Relaxed crystal structures

K2NiVCl6 (R-3), relaxed in r2SCAN+U:
{"group": "R-3", "cell": {"a": 6.955, "c": 16.728}, "sites": [["K", "6c", 0, 0, 0.25], ["V", "3a", 0, 0, 0], ["Ni", "3b", 0, 0, 0.5], ["Cl", "18f", 0.119, 0.3397, 0.0844]]}

Na2NiVCl6 (R3), relaxed in r2SCAN+U:
{"group": "R3", "cell": {"a": 6.599, "c": 16.981}, "sites": [["Na", "3a", 0, 0, 0.295], ["Na", "3a", 0, 0, 0.7951], ["V", "3a", 0, 0, 0.0015], ["Ni", "3a", 0, 0, 0.5015], ["Cl", "9b", 0.0629, 0.3444, 0.0816], ["Cl", "9b", 0.9424, 0.6666, 0.9127]]}

NaVCl3 (R-3), relaxed in r2SCAN+U:
{"group": "R-3", "cell": {"a": 6.514, "c": 18.532}, "sites": [["Na", "6c", 0, 0, 0.3522], ["V", "6c", 0, 0, 0.1629], ["Cl", "18f", 0.3243, 0.026, 0.2429]]}

AgVCl3 (R-3), relaxed in r2SCAN+U:
{"group": "R-3", "cell": {"a": 6.517, "c": 18.123}, "sites": [["Ag", "6c", 0, 0, 0.3608], ["V", "6c", 0, 0, 0.1637], ["Cl", "18f", 0.3263, 0.0295, 0.2446]]}

NaLiV2Cl6 (R3), relaxed in r2SCAN+U:
{"group": "R3", "cell": {"a": 6.403, "c": 18.02}, "sites": [["Na", "3a", 0, 0, 0.351], ["Li", "3a", 0, 0, 0.6417], ["V", "3a", 0, 0, 0.1614], ["V", "3a", 0, 0, 0.8364], ["Cl", "9b", 0.3235, 0.004, 0.2431], ["Cl", "9b", 0.6771, 0.967, 0.7517]]}

CaV2Cl6 (P-31m), relaxed in r2SCAN+U:
{"group": "P-31m", "cell": {"a": 6.365, "c": 6.033}, "sites": [["Ca", "1a", 0, 0, 0], ["V", "2d", "1/3", "2/3", 0.5], ["Cl", "6k", 0.3521, 0, 0.2658]]}

BaV2Cl6 (P-31m), relaxed in r2SCAN+U:
{"group": "P-31m", "cell": {"a": 6.526, "c": 6.684}, "sites": [["Ba", "1a", 0, 0, 0], ["V", "2d", "1/3", "2/3", 0.5], ["Cl", "6k", 0.3687, 0, 0.2881]]}

SrV2Cl6 (P-31m), relaxed in r2SCAN+U:
{"group": "P-31m", "cell": {"a": 6.443, "c": 6.332}, "sites": [["Sr", "1a", 0, 0, 0], ["V", "2d", "1/3", "2/3", 0.5], ["Cl", "6k", 0.3608, 0, 0.276]]}

LiAgV2Cl6 (R3), relaxed in r2SCAN+U:
{"group": "R3", "cell": {"a": 6.407, "c": 17.843}, "sites": [["Ag", "3a", 0, 0, 0.351], ["Li", "3a", 0, 0, 0.6333], ["V", "3a", 0, 0, 0.1551], ["V", "3a", 0, 0, 0.829], ["Cl", "9b", 0.325, 0.0048, 0.2359], ["Cl", "9b", 0.6758, 0.9642, 0.7432]]}

NaVCl3 (P312), relaxed in r2SCAN+U:
{"group": "P312", "cell": {"a": 6.36, "c": 6.421}, "sites": [["Na", "1a", 0, 0, 0], ["Na", "1c", "1/3", "2/3", 0], ["V", "1d", "1/3", "2/3", 0.5], ["V", "1f", "2/3", "1/3", 0.5], ["Cl", "6l", 0.3488, -0.0012, 0.2778]]}

KNaV2Cl6 (P312), relaxed in r2SCAN+U:
{"group": "P312", "cell": {"a": 6.559, "c": 6.643}, "sites": [["K", "1a", 0, 0, 0], ["Na", "1c", "1/3", "2/3", 0], ["V", "1d", "1/3", "2/3", 0.5], ["V", "1f", "2/3", "1/3", 0.5], ["Cl", "6l", 0.3669, -0.003, 0.2857]]}

NaLiV2Cl6 (P312), relaxed in r2SCAN+U:
{"group": "P312", "cell": {"a": 6.336, "c": 6.126}, "sites": [["Na", "1a", 0, 0, 0], ["Li", "1c", "1/3", "2/3", 0], ["V", "1d", "1/3", "2/3", 0.5], ["V", "1f", "2/3", "1/3", 0.5], ["Cl", "6l", 0.3527, -0.005, 0.2636]]}

NaGaV2Cl6 (P312), relaxed in r2SCAN+U:
{"group": "P312", "cell": {"a": 6.438, "c": 6.647}, "sites": [["Na", "1a", 0, 0, 0], ["Ga", "1c", "1/3", "2/3", 0], ["V", "1b", 0, 0, 0.5], ["V", "1f", "2/3", "1/3", 0.5], ["Cl", "6l", 0.3312, 0.0255, 0.7153]]}

NaLiV2Cl6 (R3), relaxed in r2SCAN:
{"group": "R3", "cell": {"a": 6.366, "c": 18.02}, "sites": [["Na", "3a", 0, 0, 0.351], ["Li", "3a", 0, 0, 0.6427], ["V", "3a", 0, 0, 0.1623], ["V", "3a", 0, 0, 0.8366], ["Cl", "9b", 0.3243, 0.0046, 0.2433], ["Cl", "9b", 0.6764, 0.9667, 0.7527]]}

NaInV2Cl6 (P312), relaxed in r2SCAN:
{"group": "P312", "cell": {"a": 6.49, "c": 6.802}, "sites": [["In", "1a", 0, 0, 0], ["Na", "1c", "1/3", "2/3", 0], ["V", "1d", "1/3", "2/3", 0.5], ["V", "1f", "2/3", "1/3", 0.5], ["Cl", "6l", 0.3678, -0.0026, 0.2904]]}

NaCuV2Cl6 (R3), relaxed in r2SCAN+U:
{"group": "R3", "cell": {"a": 6.381, "c": 18.999}, "sites": [["Na", "3a", 0, 0, 0.351], ["Cu", "3a", 0, 0, 0.571], ["V", "3a", 0, 0, 0.163], ["V", "3a", 0, 0, 0.8328], ["Cl", "9b", 0.3288, 0.015, 0.2427], ["Cl", "9b", 0.67, 0.9766, 0.7593]]}
